Relaxed point defects in RhTaO4 (Pbcn)

Each is one defect in a periodic cell, named by the atoms that it adds and removes. Nearby atoms may have rearranged, and its site needn't be the most stable one. Unless it was free, the lattice is the bulk crystal's, which may come from another functional.

Rh in place of one O atom (O63Rh17Ta16, charge +4, atomic moments summing to 1 μB), loosely relaxed in r2SCAN:
96
Lattice="9.2391 5.674 0 9.2391 -5.674 0 0 5.674 -10.1853" pbc="T T T"
Ta 13.879 5.695 -10.174
Ta 6.903 8.473 -10.152
Ta 11.529 8.477 -10.16
Ta 9.222 5.669 -10.149
O 5.869 4.315 -9.386
O 10.53 4.308 -9.405
O 15.138 4.326 -9.388
O 5.675 7.114 -9.389
O 10.253 7.153 -9.373
O 14.916 7.152 -9.402
O 10.529 9.999 -9.379
O 10.332 1.466 -9.312
O 8.19 0.045 -8.542
O 3.392 2.754 -8.542
O 12.653 2.93 -8.544
O 7.865 2.958 -8.519
O 3.564 5.747 -8.48
O 8.148 5.718 -8.519
O 12.8 5.704 -8.527
O 8.003 8.556 -8.536
Rh 9.074 1.584 -7.682
Rh 11.461 1.251 -7.614
Rh 4.637 1.512 -7.637
Rh 14.023 1.578 -7.609
Rh 2.389 4.323 -7.649
Rh 6.888 4.408 -7.621
Rh 11.556 4.406 -7.642
Rh 16.2 4.394 -7.64
Rh 9.228 7.221 -7.626
O 10.494 2.839 -6.792
O 5.843 2.88 -6.729
O 15.148 2.939 -6.735
O 10.311 5.711 -6.737
O 14.971 5.703 -6.725
O 5.723 5.774 -6.687
O 10.461 8.57 -6.743
O 12.727 1.444 -5.97
O 8.011 -1.331 -5.886
O 8.201 1.436 -5.88
O 3.565 1.482 -5.908
O 3.397 4.31 -5.885
O 7.979 4.326 -5.887
O 12.568 4.296 -5.868
O 8.183 7.189 -5.863
Ta 4.615 0.031 -5.124
Ta 2.305 2.842 -5.112
Ta 6.954 2.824 -5.123
Ta 9.218 5.728 -5.115
Ta 16.158 2.853 -5.03
Ta 4.648 5.602 -5.017
Ta 9.092 -0.01 -4.891
Ta 11.561 2.898 -4.921
O 10.493 1.317 -4.37
O 10.286 -1.458 -4.331
O 5.885 1.368 -4.301
O 15.105 1.372 -4.291
O 5.695 4.175 -4.294
O 10.257 4.179 -4.295
O 14.888 4.205 -4.28
O 10.539 7.018 -4.296
O 3.378 2.797 -3.451
O 8.019 -2.87 -3.429
O 3.561 -0.047 -3.437
O 8.085 -0.044 -3.356
O 12.756 -0.033 -3.448
O 8.007 2.789 -3.443
O 12.66 2.791 -3.398
O 8.181 5.627 -3.433
Rh 2.338 1.288 -2.551
Rh 4.629 4.134 -2.562
Rh 9.252 -1.546 -2.541
Rh 11.517 1.268 -2.546
Rh 16.178 1.292 -2.537
Rh 6.9 1.357 -2.531
Rh 9.232 4.121 -2.538
Rh 13.856 4.15 -2.533
O 10.458 -2.879 -1.677
O 5.713 -0.009 -1.675
O 14.933 -0.044 -1.652
O 15.07 2.812 -1.66
O 10.35 5.634 -1.652
O 10.293 -0.048 -1.649
O 5.837 2.815 -1.64
O 10.47 2.766 -1.645
O 8.014 -4.34 -0.773
O 3.558 -1.505 -0.771
O 8.215 -1.508 -0.798
O 12.833 -1.481 -0.827
O 7.955 1.341 -0.787
O 12.552 1.32 -0.809
O 8.191 4.151 -0.792
O 3.357 1.329 -0.749
Ta 6.927 -2.871 -0.069
Ta 11.579 -2.784 -0.13
Ta 4.68 -0.065 -0.096
Ta 9.245 5.568 -0.071

Rh in place of one O atom (O63Rh17Ta16, charge +2, atomic moments summing to 1 μB), loosely relaxed in r2SCAN:
96
Lattice="9.2391 5.674 0 9.2391 -5.674 0 0 5.674 -10.1853" pbc="T T T"
O 10.521 4.236 -9.38
O 15.155 4.236 -9.381
O 5.914 4.252 -9.411
O 5.651 7.065 -9.376
O 10.236 7.075 -9.39
O 14.889 7.056 -9.404
O 10.563 9.91 -9.374
O 10.308 1.358 -9.214
O 3.392 2.703 -8.592
O 7.826 2.934 -8.557
O 8.195 0.026 -8.511
O 12.601 2.876 -8.546
O 3.719 5.629 -8.516
O 8.184 5.716 -8.543
O 12.851 5.671 -8.537
O 7.973 8.541 -8.544
Rh 4.637 1.494 -7.641
Rh 9.038 1.602 -7.576
Rh 13.933 1.553 -7.613
Rh 2.42 4.289 -7.642
Rh 6.896 4.418 -7.638
Rh 11.566 4.396 -7.637
Rh 16.194 4.373 -7.633
Rh 9.226 7.221 -7.639
Rh 11.342 1.031 -7.436
O 5.806 2.91 -6.732
O 10.453 2.922 -6.728
O 15.066 2.918 -6.717
O 10.345 5.739 -6.728
O 15.004 5.719 -6.699
O 5.753 5.79 -6.68
O 10.451 8.581 -6.744
O 8.085 -1.266 -5.933
O 12.69 1.461 -5.921
O 3.543 1.553 -5.912
O 3.448 4.378 -5.868
O 7.991 4.431 -5.888
O 12.628 4.384 -5.878
O 8.165 7.277 -5.889
O 8.097 1.549 -5.816
Ta 4.651 0.181 -5.113
Ta 2.325 2.982 -5.134
Ta 6.918 3.006 -5.137
Ta 16.171 3.037 -5.113
Ta 9.237 5.879 -5.129
Ta 9.215 0.142 -5.046
Ta 13.931 0.122 -5.027
Ta 11.532 3.072 -4.995
O 10.281 -1.386 -4.338
O 10.536 1.417 -4.349
O 5.875 1.477 -4.28
O 15.159 1.473 -4.285
O 5.643 4.279 -4.264
O 10.241 4.28 -4.27
O 14.9 4.295 -4.285
O 10.548 7.105 -4.289
O 7.977 -2.856 -3.454
O 8.186 0.034 -3.471
O 3.571 -0.026 -3.445
O 12.805 -0.024 -3.428
O 3.336 2.807 -3.435
O 7.954 2.844 -3.442
O 12.617 2.802 -3.436
O 8.215 5.659 -3.441
Rh 9.234 -1.529 -2.565
Rh 6.927 1.346 -2.552
Rh 2.318 1.295 -2.528
Rh 11.539 1.277 -2.549
Rh 16.201 1.307 -2.538
Rh 4.6 4.128 -2.532
Rh 9.214 4.139 -2.524
Rh 13.856 4.149 -2.547
O 5.742 -0.04 -1.679
O 15.047 2.784 -1.666
O 10.407 -2.896 -1.637
O 10.332 -0.062 -1.646
O 14.979 -0.062 -1.644
O 5.809 2.777 -1.629
O 10.436 2.763 -1.649
O 10.348 5.617 -1.607
O 8.039 -4.417 -0.768
O 3.551 -1.584 -0.801
O 8.179 -1.575 -0.823
O 12.783 -1.584 -0.799
O 12.589 1.231 -0.815
O 7.989 1.266 -0.808
O 8.172 4.09 -0.78
O 3.352 1.253 -0.749
Ta 6.902 -3.005 -0.067
Ta 11.539 -2.941 -0.07
Ta 4.669 -0.179 -0.088
Ta 9.234 -0.151 -0.012
Ta 13.894 -0.147 -0.025
Ta 6.906 2.664 -0.004
Ta 11.533 2.666 -0.017
Ta 9.248 5.468 -0.011

Rh in place of one Ta atom (O64Rh17Ta15, charge -2), loosely relaxed in r2SCAN:
96
Lattice="9.2391 5.674 0 9.2391 -5.674 0 0 5.674 -10.1853" pbc="T T T"
Ta 11.467 2.727 -10.166
Ta 11.526 8.613 -10.169
Ta 4.699 5.692 -10.138
O 5.928 4.317 -9.381
O 10.528 4.333 -9.406
O 15.124 4.356 -9.421
O 5.701 7.192 -9.402
O 10.288 7.166 -9.408
O 14.836 7.166 -9.41
O 10.485 10.008 -9.391
O 10.239 1.515 -9.319
O 8.053 8.584 -8.551
O 8.039 0.204 -8.55
O 3.384 2.87 -8.543
O 7.98 2.903 -8.524
O 12.615 2.89 -8.55
O 3.545 5.7 -8.549
O 8.178 5.718 -8.533
O 12.788 5.734 -8.537
Rh 13.861 1.54 -7.664
Rh 2.299 4.377 -7.654
Rh 16.2 4.42 -7.675
Rh 4.614 1.548 -7.636
Rh 9.196 1.534 -7.627
Rh 6.936 4.382 -7.63
Rh 11.554 4.381 -7.646
Rh 9.258 7.22 -7.643
O 10.303 0.026 -6.753
O 15.113 2.857 -6.762
O 5.845 2.893 -6.729
O 10.487 2.876 -6.735
O 5.688 5.718 -6.739
O 10.306 5.722 -6.734
O 14.935 5.723 -6.74
O 10.49 8.555 -6.732
O 7.977 -1.35 -5.903
O 3.578 1.492 -5.863
O 8.152 1.479 -5.859
O 12.827 1.476 -5.904
O 3.339 4.321 -5.878
O 7.968 4.32 -5.858
O 12.608 4.317 -5.897
O 8.222 7.154 -5.885
Ta 9.23 0.014 -5.121
Ta 2.306 2.838 -5.054
Ta 6.914 2.839 -5.074
Ta 11.564 2.826 -5.111
Ta 16.173 2.827 -5.132
Ta 4.619 5.669 -5.095
Ta 9.247 5.65 -5.068
Ta 13.858 5.669 -5.094
O 10.259 -1.485 -4.303
O 10.508 1.348 -4.331
O 15.138 1.347 -4.311
O 5.868 1.352 -4.291
O 5.653 4.194 -4.283
O 10.328 4.189 -4.328
O 14.903 4.177 -4.325
O 10.5 7.018 -4.287
O 7.991 -2.881 -3.457
O 8.171 -0.049 -3.455
O 12.789 -0.045 -3.45
O 7.995 2.798 -3.453
O 12.637 2.781 -3.46
O 3.542 -0.05 -3.45
O 3.369 2.817 -3.427
O 8.174 5.647 -3.436
Rh 11.543 1.292 -2.558
Rh 9.282 4.141 -2.559
Rh 13.865 4.127 -2.552
Rh 9.222 -1.546 -2.545
Rh 2.281 1.255 -2.514
Rh 6.925 1.294 -2.543
Rh 16.181 1.297 -2.535
Rh 4.619 4.135 -2.524
O 5.69 -0.057 -1.652
O 10.3 -0.042 -1.657
O 10.501 2.773 -1.666
O 10.429 -2.909 -1.638
O 14.933 -0.024 -1.64
O 5.867 2.785 -1.639
O 15.097 2.806 -1.646
O 10.44 5.473 -1.64
O 8.239 4.162 -0.869
O 7.993 -4.329 -0.798
O 3.644 -1.488 -0.778
O 8.192 -1.488 -0.781
O 12.779 -1.513 -0.786
O 3.354 1.322 -0.768
O 7.95 1.345 -0.784
O 12.55 1.361 -0.809
Ta 13.778 -0.012 -0.051
Ta 6.954 -2.933 -0.018
Rh 0 0.002 -0.003
Ta 9.239 0.003 -0.002
Ta 7.012 2.953 -0.02

Ta in place of one O atom (O63Rh16Ta17, charge +1), loosely relaxed in r2SCAN:
96
Lattice="9.2391 5.674 0 9.2391 -5.674 0 0 5.674 -10.1853" pbc="T T T"
Ta 11.581 8.399 -10.154
Ta 9.258 11.186 -10.184
O 5.72 7.039 -9.62
O 10.546 4.246 -9.415
O 15.136 4.229 -9.394
O 5.885 4.254 -9.382
O 14.941 7.038 -9.403
O 10.253 7.086 -9.384
O 10.543 9.931 -9.369
O 10.371 1.4 -9.251
O 12.701 8.295 -8.66
O 7.918 2.949 -8.626
O 7.968 8.517 -8.559
O 8.21 0.01 -8.5
O 12.531 2.734 -8.485
O 12.853 5.634 -8.539
O 3.601 5.713 -8.53
O 8.186 5.703 -8.545
Rh 4.664 1.452 -7.651
Rh 16.197 4.339 -7.643
Rh 2.358 4.377 -7.598
Rh 6.945 4.372 -7.635
Rh 11.551 4.391 -7.635
Rh 4.889 7.1 -7.562
Rh 9.224 7.219 -7.641
Ta 11.581 1.214 -7.463
Rh 9.126 1.509 -7.503
O 5.83 2.872 -6.755
O 10.515 2.869 -6.694
O 15.097 2.875 -6.676
O 10.353 5.739 -6.734
O 14.986 5.659 -6.691
O 10.439 8.58 -6.739
O 5.863 5.686 -6.629
O 8.083 -1.286 -5.942
O 3.536 1.538 -5.936
O 3.469 4.372 -5.891
O 8.042 4.377 -5.89
O 8.159 7.274 -5.888
O 8.078 1.531 -5.816
O 12.549 4.319 -5.832
O 12.244 1.334 -5.607
Ta 2.327 3.002 -5.157
Ta 4.609 0.142 -5.134
Ta 13.883 0.22 -5.125
Ta 6.871 3.025 -5.116
Ta 16.178 3.043 -5.087
Ta 9.229 5.875 -5.14
Ta 9.165 0.133 -5.01
Ta 11.48 3.027 -4.81
O 10.295 -1.369 -4.342
O 5.846 1.465 -4.301
O 15.133 1.494 -4.286
O 5.607 4.326 -4.305
O 14.893 4.293 -4.28
O 10.557 7.105 -4.308
O 10.273 1.51 -4.178
O 10.215 4.325 -4.225
O 8.083 -0.025 -3.467
O 3.341 2.804 -3.461
O 7.99 -2.873 -3.446
O 3.566 -0.047 -3.441
O 12.804 -0.034 -3.447
O 12.664 2.799 -3.365
O 7.92 2.876 -3.438
O 8.207 5.668 -3.447
Rh 9.215 -1.517 -2.587
Rh 2.326 1.289 -2.552
Rh 6.918 1.357 -2.568
Rh 4.598 4.152 -2.568
Rh 11.513 1.272 -2.549
Rh 16.188 1.312 -2.546
Rh 13.879 4.146 -2.531
Rh 9.205 4.157 -2.507
O 10.397 -2.887 -1.702
O 5.761 -0.054 -1.714
O 10.325 -0.075 -1.665
O 14.969 -0.054 -1.662
O 5.834 2.829 -1.687
O 15.062 2.792 -1.653
O 10.45 2.764 -1.627
O 10.354 5.625 -1.611
O 8.042 1.306 -0.855
O 8.043 -4.403 -0.788
O 3.559 -1.566 -0.805
O 12.808 -1.587 -0.789
O 8.189 -1.541 -0.837
O 12.572 1.227 -0.835
O 3.362 1.263 -0.771
O 8.181 4.141 -0.771
Ta 11.515 -2.903 -0.174
Ta 4.731 -0.145 -0.125
Ta 6.911 2.713 -0.061
Ta 6.953 -2.98 -0.048
Ta 9.238 -0.09 -0.013
Ta 13.894 -0.096 -0.036

Ta in place of one O atom (O63Rh16Ta17, charge +3), loosely relaxed in r2SCAN:
96
Lattice="9.2391 5.674 0 9.2391 -5.674 0 0 5.674 -10.1853" pbc="T T T"
Ta 9.219 5.673 -10.165
Ta 13.868 5.728 -10.177
Ta 6.889 8.466 -10.146
Ta 11.559 8.487 -10.12
O 5.863 4.324 -9.393
O 10.53 4.295 -9.411
O 15.099 4.296 -9.401
O 5.67 7.103 -9.375
O 10.258 7.143 -9.375
O 14.964 7.119 -9.402
O 10.331 1.445 -9.297
O 10.516 9.993 -9.347
O 12.703 8.339 -8.653
O 7.891 3.036 -8.599
O 8.164 0.038 -8.537
O 12.494 2.76 -8.485
O 8.154 5.738 -8.531
O 12.805 5.651 -8.534
O 3.557 5.778 -8.518
O 8.009 8.533 -8.547
Rh 4.665 1.473 -7.657
Rh 16.184 4.361 -7.661
Ta 11.4 1.196 -7.551
Rh 9.053 1.528 -7.554
Rh 14.004 1.554 -7.606
Rh 2.349 4.398 -7.565
Rh 6.882 4.437 -7.631
Rh 11.536 4.396 -7.628
Rh 9.237 7.225 -7.626
O 5.849 2.881 -6.75
O 10.505 2.847 -6.688
O 15.12 2.914 -6.727
O 10.329 5.722 -6.726
O 14.978 5.669 -6.712
O 5.72 5.776 -6.663
O 10.47 8.58 -6.726
O 8.029 -1.359 -5.935
O 12.707 1.449 -5.942
O 3.562 1.488 -5.933
O 7.985 4.347 -5.89
O 12.566 4.305 -5.86
O 8.17 7.21 -5.872
O 8.108 1.428 -5.832
O 3.419 4.321 -5.845
Ta 9.182 -0.021 -5.054
Ta 4.622 0.066 -5.128
Ta 2.32 2.855 -5.104
Ta 6.944 2.863 -5.126
Ta 9.198 5.769 -5.124
Ta 16.144 2.9 -5.046
Ta 4.667 5.632 -4.983
Ta 11.553 2.972 -4.847
O 10.526 1.328 -4.417
O 10.302 -1.472 -4.326
O 5.864 1.401 -4.309
O 15.107 1.403 -4.285
O 5.698 4.2 -4.268
O 14.894 4.232 -4.275
O 10.546 7.021 -4.295
O 10.256 4.23 -4.246
O 8.162 0.003 -3.475
O 8.017 2.823 -3.458
O 8.001 -2.864 -3.444
O 3.563 -0.054 -3.438
O 12.767 -0.043 -3.425
O 3.386 2.776 -3.442
O 12.69 2.783 -3.363
O 8.192 5.638 -3.432
Rh 9.228 -1.518 -2.584
Rh 11.51 1.262 -2.558
Rh 6.943 1.351 -2.578
Rh 2.333 1.275 -2.543
Rh 16.172 1.304 -2.537
Rh 4.636 4.115 -2.542
Rh 9.231 4.127 -2.51
Rh 13.879 4.153 -2.519
O 10.407 -2.884 -1.706
O 10.29 -0.053 -1.665
O 5.754 -0.005 -1.701
O 14.931 -0.054 -1.646
O 5.855 2.776 -1.646
O 10.476 2.755 -1.64
O 15.068 2.808 -1.648
O 10.351 5.627 -1.617
O 8.024 -4.351 -0.793
O 3.555 -1.494 -0.784
O 8.205 -1.481 -0.842
O 12.835 -1.513 -0.802
O 3.361 1.332 -0.752
O 7.957 1.341 -0.808
O 12.526 1.295 -0.831
O 8.168 4.146 -0.78
Ta 11.53 -2.791 -0.197
Ta 6.984 -2.876 -0.06
Ta 4.71 -0.079 -0.136
Ta 9.223 5.552 -0.044

Ta in place of one O atom (O63Rh16Ta17, charge +5), loosely relaxed in r2SCAN:
96
Lattice="9.2391 5.674 0 9.2391 -5.674 0 0 5.674 -10.1853" pbc="T T T"
Ta 9.254 5.628 -10.155
Ta 6.874 8.363 -10.165
Ta 13.95 5.66 -10.127
O 5.672 7.044 -9.464
O 5.913 4.281 -9.388
O 10.563 4.262 -9.404
O 15.13 4.265 -9.362
O 10.276 7.125 -9.367
O 14.92 7.159 -9.384
O 10.526 9.935 -9.376
O 10.384 1.43 -9.318
O 8.144 0.031 -8.556
O 12.572 2.819 -8.495
O 3.359 2.865 -8.539
O 7.961 2.917 -8.537
O 3.606 5.678 -8.498
O 8.186 5.701 -8.522
O 12.789 5.711 -8.538
O 7.963 8.547 -8.526
Ta 11.555 1.264 -7.702
Rh 9.033 1.537 -7.654
Rh 4.605 1.549 -7.644
Rh 2.309 4.26 -7.625
Rh 6.94 4.376 -7.626
Rh 11.564 4.427 -7.628
Rh 16.167 4.373 -7.623
Rh 9.226 7.226 -7.632
Rh 13.982 1.49 -7.448
O 10.318 0.088 -6.714
O 10.614 2.796 -6.709
O 5.844 2.879 -6.736
O 15.051 2.932 -6.656
O 10.326 5.723 -6.721
O 14.937 5.723 -6.737
O 10.455 8.552 -6.717
O 5.766 5.699 -6.637
O 7.997 -1.299 -5.857
O 8.182 1.446 -5.875
O 3.564 1.522 -5.903
O 8.019 4.335 -5.882
O 12.578 4.319 -5.855
O 3.335 4.383 -5.857
O 8.129 7.256 -5.907
Ta 9.155 5.844 -5.163
Ta 4.638 0.084 -5.119
Ta 2.34 2.849 -5.052
Ta 6.975 2.837 -5.15
Ta 16.127 2.936 -5.024
Ta 4.71 5.611 -4.996
Ta 9.184 -0.029 -4.917
Ta 11.463 3.091 -4.83
O 10.577 1.376 -4.372
O 10.299 -1.472 -4.28
O 5.886 1.404 -4.285
O 15.106 1.404 -4.275
O 5.727 4.2 -4.281
O 14.892 4.268 -4.263
O 10.518 7.043 -4.292
O 10.208 4.295 -4.223
O 12.77 0.003 -3.451
O 7.993 -2.865 -3.42
O 3.542 -0.068 -3.44
O 8.133 0.021 -3.369
O 3.401 2.791 -3.429
O 7.99 2.806 -3.442
O 12.678 2.764 -3.42
O 8.172 5.642 -3.447
Rh 4.653 4.15 -2.559
Rh 9.22 -1.525 -2.546
Rh 2.325 1.262 -2.542
Rh 11.539 1.269 -2.539
Rh 16.183 1.294 -2.527
Rh 6.921 1.357 -2.529
Rh 9.175 4.145 -2.517
Rh 13.86 4.143 -2.534
O 10.414 -2.891 -1.714
O 5.742 -0.039 -1.703
O 10.425 2.788 -1.651
O 15.076 2.803 -1.651
O 10.329 -0.066 -1.643
O 14.954 -0.053 -1.634
O 5.823 2.817 -1.642
O 10.334 5.621 -1.635
O 8.037 -4.369 -0.769
O 3.553 -1.541 -0.792
O 8.206 -1.511 -0.796
O 12.854 -1.487 -0.829
O 3.357 1.3 -0.751
O 8.013 1.321 -0.8
O 12.597 1.277 -0.795
O 8.135 4.12 -0.79
Ta 11.576 -2.775 -0.25
Ta 6.95 -2.899 -0.085
Ta 4.729 -0.121 -0.124
Ta 11.535 2.73 -0.073
Ta 9.215 5.483 -0.072

Ta in place of one O atom (O63Rh16Ta17, charge -1), loosely relaxed in r2SCAN:
96
Lattice="9.2391 5.674 0 9.2391 -5.674 0 0 5.674 -10.1853" pbc="T T T"
Ta 9.277 11.201 -10.141
O 5.784 7.027 -9.579
O 5.845 4.231 -9.389
O 10.531 4.248 -9.4
O 15.147 4.232 -9.415
O 14.902 7.045 -9.398
O 10.244 7.08 -9.378
O 10.548 9.896 -9.361
O 10.359 1.4 -9.234
O 3.422 2.73 -8.593
O 7.873 3.01 -8.643
O 8.133 5.693 -8.593
O 7.968 8.532 -8.561
O 8.208 0.045 -8.497
O 12.54 2.786 -8.462
O 12.853 5.678 -8.549
O 3.65 5.807 -8.521
Rh 16.191 4.371 -7.657
Rh 4.642 1.488 -7.637
Rh 14.095 1.537 -7.565
Rh 6.885 4.405 -7.647
Rh 11.571 4.412 -7.637
Rh 9.174 7.168 -7.63
Rh 9.067 1.627 -7.498
Rh 2.433 4.114 -7.546
Ta 11.674 1.25 -7.245
O 5.801 2.905 -6.731
O 10.548 2.877 -6.708
O 15.117 2.958 -6.677
O 10.328 5.713 -6.747
O 14.981 5.694 -6.707
O 10.377 8.416 -6.68
O 10.597 -0.227 -6.576
O 5.804 5.752 -6.641
O 8 -1.304 -5.913
O 3.53 1.526 -5.901
O 8.005 4.395 -5.909
O 8.115 7.222 -5.866
O 8.033 1.577 -5.788
O 3.548 4.291 -5.821
O 12.586 4.337 -5.845
Ta 9.165 0.139 -5.176
Ta 13.743 0.237 -5.191
Ta 4.624 0.148 -5.125
Ta 2.259 2.988 -5.115
Ta 6.828 3.08 -5.083
Ta 9.243 5.83 -5.138
Ta 16.141 2.957 -5.021
Ta 11.567 2.977 -4.844
O 10.243 -1.414 -4.29
O 10.447 1.432 -4.29
O 5.848 1.468 -4.286
O 15.051 1.497 -4.291
O 10.189 4.254 -4.297
O 14.907 4.303 -4.257
O 5.607 4.351 -4.268
O 10.547 7.065 -4.283
O 8.191 -0.008 -3.479
O 12.754 -0.035 -3.462
O 8.191 5.654 -3.455
O 8.011 -2.843 -3.424
O 3.564 -0.047 -3.436
O 3.329 2.799 -3.44
O 12.721 2.762 -3.384
O 7.945 2.866 -3.445
Rh 9.22 -1.504 -2.552
Rh 6.949 1.338 -2.576
Rh 16.178 1.308 -2.557
Rh 4.574 4.161 -2.56
Rh 2.326 1.284 -2.526
Rh 11.537 1.268 -2.544
Rh 9.212 4.161 -2.528
Rh 13.883 4.157 -2.516
O 10.392 -2.894 -1.651
O 5.755 -0.041 -1.683
O 14.962 -0.039 -1.666
O 5.837 2.83 -1.686
O 15.049 2.79 -1.656
O 10.352 -0.064 -1.649
O 10.446 2.787 -1.648
O 10.36 5.614 -1.596
O 8.083 1.318 -0.872
O 8.055 -4.407 -0.773
O 3.546 -1.565 -0.781
O 12.779 -1.594 -0.77
O 8.148 -1.536 -0.822
O 12.587 1.24 -0.8
O 3.377 1.275 -0.762
O 8.197 4.158 -0.778
Ta 6.92 -3.009 -0.051
Ta 11.492 -2.952 -0.109
Ta 4.699 -0.132 -0.074
Ta 6.941 2.702 -0.079
Ta 9.225 -0.13 -0.026
Ta 13.89 -0.144 -0.046
Ta 11.519 2.706 -0.024

Ta in place of one O atom (O63Rh16Ta17, charge +2, atomic moments summing to 1 μB), loosely relaxed in r2SCAN:
96
Lattice="9.2391 5.674 0 9.2391 -5.674 0 0 5.674 -10.1853" pbc="T T T"
Ta 11.568 8.398 -10.146
O 5.706 7.026 -9.506
O 10.537 4.245 -9.412
O 15.132 4.234 -9.392
O 5.87 4.263 -9.377
O 10.243 7.092 -9.381
O 14.933 7.054 -9.399
O 10.534 9.94 -9.36
O 10.337 1.408 -9.279
O 7.896 2.979 -8.617
O 12.685 8.312 -8.649
O 7.972 8.531 -8.553
O 8.191 0.02 -8.519
O 12.495 2.746 -8.489
O 12.842 5.639 -8.533
O 3.57 5.748 -8.514
O 8.183 5.716 -8.541
Rh 4.656 1.464 -7.648
Rh 14.061 1.512 -7.573
Rh 2.345 4.392 -7.578
Rh 6.926 4.4 -7.635
Rh 11.54 4.398 -7.634
Rh 16.196 4.357 -7.646
Rh 9.223 7.224 -7.635
Ta 11.459 1.204 -7.521
Rh 9.079 1.524 -7.53
O 5.832 2.879 -6.751
O 10.499 2.866 -6.689
O 15.105 2.909 -6.692
O 10.347 5.743 -6.731
O 14.993 5.679 -6.695
O 10.445 8.581 -6.73
O 5.824 5.716 -6.629
O 8.078 -1.292 -5.942
O 3.545 1.541 -5.928
O 12.567 4.343 -5.853
O 3.449 4.382 -5.872
O 8.032 4.383 -5.89
O 8.159 7.268 -5.88
O 12.499 1.437 -5.791
O 8.09 1.51 -5.819
Ta 13.916 0.146 -5.06
Ta 4.628 0.15 -5.128
Ta 2.327 2.978 -5.141
Ta 6.903 2.995 -5.132
Ta 16.176 3.029 -5.078
Ta 9.227 5.867 -5.132
Ta 9.179 0.099 -5.024
Ta 11.527 3.046 -4.842
O 10.289 -1.399 -4.33
O 10.431 1.432 -4.307
O 5.861 1.461 -4.296
O 15.136 1.484 -4.285
O 5.631 4.287 -4.283
O 14.895 4.289 -4.274
O 10.56 7.088 -4.301
O 10.232 4.298 -4.238
O 8.126 0.006 -3.463
O 7.985 -2.869 -3.44
O 3.569 -0.049 -3.44
O 12.813 -0.047 -3.436
O 3.349 2.791 -3.447
O 7.951 2.845 -3.446
O 12.67 2.791 -3.37
O 8.208 5.655 -3.441
Rh 9.213 -1.517 -2.582
Rh 11.526 1.26 -2.553
Rh 6.924 1.353 -2.562
Rh 2.326 1.279 -2.547
Rh 16.187 1.305 -2.54
Rh 4.609 4.127 -2.547
Rh 9.214 4.134 -2.514
Rh 13.876 4.147 -2.525
O 10.386 -2.894 -1.71
O 10.322 -0.073 -1.664
O 14.965 -0.061 -1.653
O 5.756 -0.042 -1.698
O 5.821 2.794 -1.655
O 15.058 2.791 -1.651
O 10.458 2.746 -1.643
O 10.351 5.614 -1.615
O 8.032 -4.403 -0.786
O 3.552 -1.558 -0.795
O 12.806 -1.574 -0.79
O 8.183 -1.536 -0.836
O 12.559 1.234 -0.827
O 3.36 1.272 -0.76
O 8.019 1.298 -0.838
O 8.167 4.112 -0.785
Ta 11.512 -2.886 -0.195
Ta 6.948 -2.97 -0.053
Ta 4.716 -0.145 -0.123
Ta 9.238 -0.094 -0.008
Ta 13.896 -0.081 -0.02
Ta 6.903 2.692 -0.026
Ta 9.237 5.488 -0.027

Ta in place of one O atom (O63Rh16Ta17, charge +4, atomic moments summing to 1 μB), loosely relaxed in r2SCAN:
96
Lattice="9.2391 5.674 0 9.2391 -5.674 0 0 5.674 -10.1853" pbc="T T T"
Ta 6.88 8.35 -10.177
Ta 9.273 5.603 -10.147
Ta 13.957 5.65 -10.118
O 10.522 1.38 -9.492
O 5.674 7.037 -9.461
O 10.578 4.235 -9.414
O 15.118 4.238 -9.353
O 5.904 4.268 -9.382
O 10.282 7.109 -9.367
O 14.932 7.149 -9.378
O 10.523 9.919 -9.368
O 8.113 -0.037 -8.608
O 7.934 2.917 -8.556
O 12.562 2.813 -8.49
O 3.364 2.86 -8.535
O 3.572 5.689 -8.489
O 8.19 5.684 -8.524
O 12.791 5.707 -8.538
O 7.953 8.525 -8.524
Ta 11.433 1.278 -7.775
Rh 4.613 1.544 -7.639
Rh 8.924 1.504 -7.646
Rh 2.306 4.259 -7.615
Rh 16.158 4.346 -7.622
Rh 6.928 4.375 -7.624
Rh 11.572 4.423 -7.628
Rh 9.224 7.213 -7.633
Rh 13.922 1.476 -7.434
O 10.306 0.07 -6.708
O 10.637 2.792 -6.688
O 5.847 2.871 -6.725
O 10.329 5.72 -6.718
O 14.953 5.721 -6.727
O 10.445 8.538 -6.715
O 15.018 2.9 -6.638
O 5.756 5.697 -6.643
O 8.023 -1.279 -5.866
O 3.555 1.535 -5.909
O 12.593 4.342 -5.857
O 3.337 4.403 -5.851
O 8.02 4.355 -5.876
O 8.127 7.264 -5.912
O 8.162 1.466 -5.694
Ta 9.163 5.868 -5.155
Ta 4.649 0.131 -5.111
Ta 2.336 2.894 -5.065
Ta 6.971 2.883 -5.122
Ta 16.14 2.993 -5.064
Ta 13.949 0.01 -5.003
Ta 9.198 0.02 -4.903
Ta 11.476 3.118 -4.847
O 10.606 1.383 -4.36
O 10.293 -1.475 -4.268
O 15.125 1.431 -4.274
O 5.708 4.245 -4.292
O 14.892 4.287 -4.266
O 10.528 7.051 -4.296
O 5.849 1.44 -4.249
O 10.205 4.298 -4.225
O 7.973 -2.876 -3.426
O 3.54 -0.082 -3.449
O 8.138 0.009 -3.35
O 12.776 0.002 -3.443
O 12.679 2.749 -3.427
O 3.398 2.79 -3.44
O 7.958 2.835 -3.399
O 8.182 5.649 -3.441
Rh 2.338 1.26 -2.554
Rh 4.654 4.158 -2.564
Rh 9.212 -1.535 -2.546
Rh 11.547 1.266 -2.529
Rh 16.183 1.297 -2.526
Rh 6.919 1.352 -2.513
Rh 13.858 4.134 -2.538
Rh 9.181 4.151 -2.508
O 10.42 -2.897 -1.736
O 5.754 -0.07 -1.69
O 15.061 2.795 -1.655
O 10.334 -0.082 -1.64
O 14.957 -0.058 -1.629
O 5.823 2.823 -1.64
O 10.426 2.784 -1.645
O 10.351 5.607 -1.645
O 8.047 -4.37 -0.775
O 3.552 -1.542 -0.792
O 8.203 -1.519 -0.795
O 12.871 -1.476 -0.833
O 3.444 1.319 -0.816
O 8.022 1.303 -0.792
O 12.605 1.275 -0.78
O 8.147 4.111 -0.785
Ta 11.601 -2.802 -0.289
Ta 6.949 -2.907 -0.095
Ta 4.73 -0.118 -0.112
Ta 11.539 2.73 -0.068
Ta 9.222 5.491 -0.07
